Relaxed structures: La4Zn3Si5

In La4Zn3Si5, one Zn atom in 9 (site 2 of 2) was replaced by Al, In or Hg. All runs used one cell of 36 atoms, in which the atoms and the lattice relaxed.

La4Zn3Si5 (P-6m2), relaxed in HISS:
{"group": "P-6m2", "cell": {"a": 4.195, "c": 17.414}, "sites": [["La", "2g", 0, 0, 0.1269], ["La", "2g", 0, 0, 0.3805], ["Si", "1c", "1/3", "2/3", 0], ["Si", "1d", "1/3", "2/3", 0.5], ["Si", "1f", "2/3", "1/3", 0.5], ["Si", "2i", "2/3", "1/3", 0.25], ["Zn", "1e", "2/3", "1/3", 0], ["Zn", "2h", "1/3", "2/3", 0.2525]]}

Al substituting for Zn (site 2 of 2) in La4Zn3Si5 (P-6m2), 1 in 9, relaxed in r2SCAN:
{"group": "P31m", "cell": {"a": 7.26, "c": 17.587}, "sites": [["Al", "1a", 0, 0, 0.7493], ["La", "3c", 0, 0.3326, 0.8747], ["La", "3c", 0, 0.3331, 0.1267], ["La", "3c", 0, 0.3333, 0.6189], ["La", "3c", 0, 0.3334, 0.3795], ["Si", "1a", 0, 0, 0.0009], ["Si", "1a", 0, 0, 0.4985], ["Si", "2b", "1/3", "2/3", 0.001], ["Si", "2b", "1/3", "2/3", 0.4993], ["Si", "3c", 0, 0.6626, 0.7499], ["Si", "3c", 0, 0.6667, 0.2502], ["Si", "3c", 0, 0.6673, 0.4993], ["Zn", "1a", 0, 0, 0.2509], ["Zn", "2b", "1/3", "2/3", 0.2514], ["Zn", "2b", "1/3", "2/3", 0.7492], ["Zn", "3c", 0, 0.6664, 0.0003]]}

Al substituting for Zn (site 2 of 2) in La4Zn3Si5 (P-6m2), 1 in 9, relaxed in PBEsol:
{"group": "P31m", "cell": {"a": 7.218, "c": 17.148}, "sites": [["Al", "1a", 0, 0, 0.749], ["La", "3c", 0, 0.3331, 0.1266], ["La", "3c", 0, 0.3333, 0.8747], ["La", "3c", 0, 0.3334, 0.6196], ["La", "3c", 0, 0.3334, 0.379], ["Si", "1a", 0, 0, 0.0007], ["Si", "1a", 0, 0, 0.4987], ["Si", "2b", "1/3", "2/3", 0.001], ["Si", "2b", "1/3", "2/3", 0.4993], ["Si", "3c", 0, 0.6622, 0.7499], ["Si", "3c", 0, 0.6667, 0.2502], ["Si", "3c", 0, 0.6671, 0.4994], ["Zn", "1a", 0, 0, 0.2513], ["Zn", "2b", "1/3", "2/3", 0.2517], ["Zn", "2b", "1/3", "2/3", 0.7488], ["Zn", "3c", 0, 0.6665, 0.0003]]}

Al substituting for Zn (site 2 of 2) in La4Zn3Si5 (P-6m2), 1 in 9, relaxed in HSE06:
{"group": "P31m", "cell": {"a": 7.287, "c": 17.4}, "sites": [["Al", "1a", 0, 0, 0.7488], ["La", "3c", 0, 0.3327, 0.8743], ["La", "3c", 0, 0.3328, 0.1269], ["La", "3c", 0, 0.3328, 0.6186], ["La", "3c", 0, 0.3332, 0.3801], ["Si", "1a", 0, 0, 0.0006], ["Si", "1a", 0, 0, 0.4984], ["Si", "2b", "1/3", "2/3", 0.001], ["Si", "2b", "1/3", "2/3", 0.4994], ["Si", "3c", 0, 0.6642, 0.7501], ["Si", "3c", 0, 0.6667, 0.2501], ["Si", "3c", 0, 0.6674, 0.4995], ["Zn", "1a", 0, 0, 0.2516], ["Zn", "2b", "1/3", "2/3", 0.2523], ["Zn", "2b", "1/3", "2/3", 0.7483], ["Zn", "3c", 0, 0.6663, 0.0001]]}

In substituting for Zn (site 2 of 2) in La4Zn3Si5 (P-6m2), 1 in 9, relaxed in r2SCAN:
{"group": "P31m", "cell": {"a": 7.29, "c": 17.603}, "sites": [["In", "1a", 0, 0, 0.7481], ["La", "3c", 0, 0.3332, 0.1274], ["La", "3c", 0, 0.3335, 0.3791], ["La", "3c", 0, 0.3342, 0.8765], ["La", "3c", 0, 0.3359, 0.6173], ["Si", "1a", 0, 0, 0.0016], ["Si", "1a", 0, 0, 0.4975], ["Si", "2b", "1/3", "2/3", 0.0021], ["Si", "2b", "1/3", "2/3", 0.4981], ["Si", "3c", 0, 0.6494, 0.7509], ["Si", "3c", 0, 0.6667, 0.2502], ["Si", "3c", 0, 0.6676, 0.4987], ["Zn", "1a", 0, 0, 0.2509], ["Zn", "2b", "1/3", "2/3", 0.2512], ["Zn", "2b", "1/3", "2/3", 0.7482], ["Zn", "3c", 0, 0.6666, 0.0008]]}

In substituting for Zn (site 2 of 2) in La4Zn3Si5 (P-6m2), 1 in 9, relaxed in PBEsol:
{"group": "P31m", "cell": {"a": 7.247, "c": 17.157}, "sites": [["In", "1a", 0, 0, 0.7477], ["La", "3c", 0, 0.3332, 0.1273], ["La", "3c", 0, 0.3335, 0.3786], ["La", "3c", 0, 0.3346, 0.8764], ["La", "3c", 0, 0.3359, 0.6179], ["Si", "1a", 0, 0, 0.0015], ["Si", "1a", 0, 0, 0.4977], ["Si", "2b", "1/3", "2/3", 0.0021], ["Si", "2b", "1/3", "2/3", 0.4979], ["Si", "3c", 0, 0.6498, 0.751], ["Si", "3c", 0, 0.6667, 0.2502], ["Si", "3c", 0, 0.6674, 0.4987], ["Zn", "1a", 0, 0, 0.2514], ["Zn", "2b", "1/3", "2/3", 0.2515], ["Zn", "2b", "1/3", "2/3", 0.7478], ["Zn", "3c", 0, 0.6667, 0.001]]}

In substituting for Zn (site 2 of 2) in La4Zn3Si5 (P-6m2), 1 in 9, relaxed in HSE06:
{"group": "P31m", "cell": {"a": 7.317, "c": 17.417}, "sites": [["In", "1a", 0, 0, 0.7473], ["La", "3c", 0, 0.3331, 0.1275], ["La", "3c", 0, 0.3333, 0.3796], ["La", "3c", 0, 0.334, 0.876], ["La", "3c", 0, 0.3357, 0.617], ["Si", "1a", 0, 0, 0.0015], ["Si", "1a", 0, 0, 0.4974], ["Si", "2b", "1/3", "2/3", 0.0022], ["Si", "2b", "1/3", "2/3", 0.498], ["Si", "3c", 0, 0.6512, 0.7514], ["Si", "3c", 0, 0.6667, 0.25], ["Si", "3c", 0, 0.6677, 0.4989], ["Zn", "1a", 0, 0, 0.2516], ["Zn", "2b", "1/3", "2/3", 0.252], ["Zn", "2b", "1/3", "2/3", 0.7474], ["Zn", "3c", 0, 0.6665, 0.0006]]}

Hg substituting for Zn (site 2 of 2) in La4Zn3Si5 (P-6m2), 1 in 9, relaxed in r2SCAN:
{"group": "P31m", "cell": {"a": 7.292, "c": 17.562}, "sites": [["Hg", "1a", 0, 0, 0.7476], ["La", "3c", 0, 0.3334, 0.3796], ["La", "3c", 0, 0.3335, 0.1273], ["La", "3c", 0, 0.3347, 0.875], ["La", "3c", 0, 0.3355, 0.6184], ["Si", "1a", 0, 0, 0.0009], ["Si", "1a", 0, 0, 0.499], ["Si", "2b", "1/3", "2/3", 0.0011], ["Si", "2b", "1/3", "2/3", 0.4987], ["Si", "3c", 0, 0.6525, 0.7504], ["Si", "3c", 0, 0.6667, 0.2502], ["Si", "3c", 0, 0.667, 0.4994], ["Zn", "1a", 0, 0, 0.2516], ["Zn", "2b", "1/3", "2/3", 0.2515], ["Zn", "2b", "1/3", "2/3", 0.7481], ["Zn", "3c", 0, 0.6668, 0.0005]]}

Hg substituting for Zn (site 2 of 2) in La4Zn3Si5 (P-6m2), 1 in 9, relaxed in PBEsol:
{"group": "P31m", "cell": {"a": 7.247, "c": 17.13}, "sites": [["Hg", "1a", 0, 0, 0.7471], ["La", "3c", 0, 0.3333, 0.3789], ["La", "3c", 0, 0.3334, 0.1273], ["La", "3c", 0, 0.3349, 0.8752], ["La", "3c", 0, 0.3357, 0.6187], ["Si", "1a", 0, 0, 0.0009], ["Si", "1a", 0, 0, 0.4989], ["Si", "2b", "1/3", "2/3", 0.0012], ["Si", "2b", "1/3", "2/3", 0.4985], ["Si", "3c", 0, 0.653, 0.7505], ["Si", "3c", 0, 0.6667, 0.2502], ["Si", "3c", 0, 0.667, 0.4992], ["Zn", "1a", 0, 0, 0.2521], ["Zn", "2b", "1/3", "2/3", 0.2519], ["Zn", "2b", "1/3", "2/3", 0.7476], ["Zn", "3c", 0, 0.6668, 0.0008]]}

Hg substituting for Zn (site 2 of 2) in La4Zn3Si5 (P-6m2), 1 in 9, relaxed in HSE06:
{"group": "P31m", "cell": {"a": 7.319, "c": 17.377}, "sites": [["Hg", "1a", 0, 0, 0.7467], ["La", "3c", 0, 0.3334, 0.3801], ["La", "3c", 0, 0.3335, 0.1275], ["La", "3c", 0, 0.3346, 0.8746], ["La", "3c", 0, 0.3355, 0.6179], ["Si", "1a", 0, 0, 0.0009], ["Si", "1a", 0, 0, 0.4989], ["Si", "2b", "1/3", "2/3", 0.0012], ["Si", "2b", "1/3", "2/3", 0.4987], ["Si", "3c", 0, 0.6543, 0.7507], ["Si", "3c", 0, 0.6667, 0.25], ["Si", "3c", 0, 0.667, 0.4994], ["Zn", "1a", 0, 0, 0.2526], ["Zn", "2b", "1/3", "2/3", 0.2524], ["Zn", "2b", "1/3", "2/3", 0.747], ["Zn", "3c", 0, 0.6667, 0.0005]]}

Hg substituting for Zn (site 2 of 2) in La4Zn3Si5 (P-6m2), 1 in 9, relaxed in HISS:
{"group": "P31m", "cell": {"a": 7.294, "c": 17.433}, "sites": [["Hg", "1a", 0, 0, 0.7469], ["La", "3c", 0, 0.3334, 0.3801], ["La", "3c", 0, 0.3335, 0.1275], ["La", "3c", 0, 0.3345, 0.8745], ["La", "3c", 0, 0.3354, 0.618], ["Si", "1a", 0, 0, 0.0009], ["Si", "1a", 0, 0, 0.4989], ["Si", "2b", "1/3", "2/3", 0.0012], ["Si", "2b", "1/3", "2/3", 0.4987], ["Si", "3c", 0, 0.6543, 0.7505], ["Si", "3c", 0, 0.6667, 0.2501], ["Si", "3c", 0, 0.6671, 0.4995], ["Zn", "1a", 0, 0, 0.2525], ["Zn", "2b", "1/3", "2/3", 0.2523], ["Zn", "2b", "1/3", "2/3", 0.7472], ["Zn", "3c", 0, 0.6667, 0.0005]]}
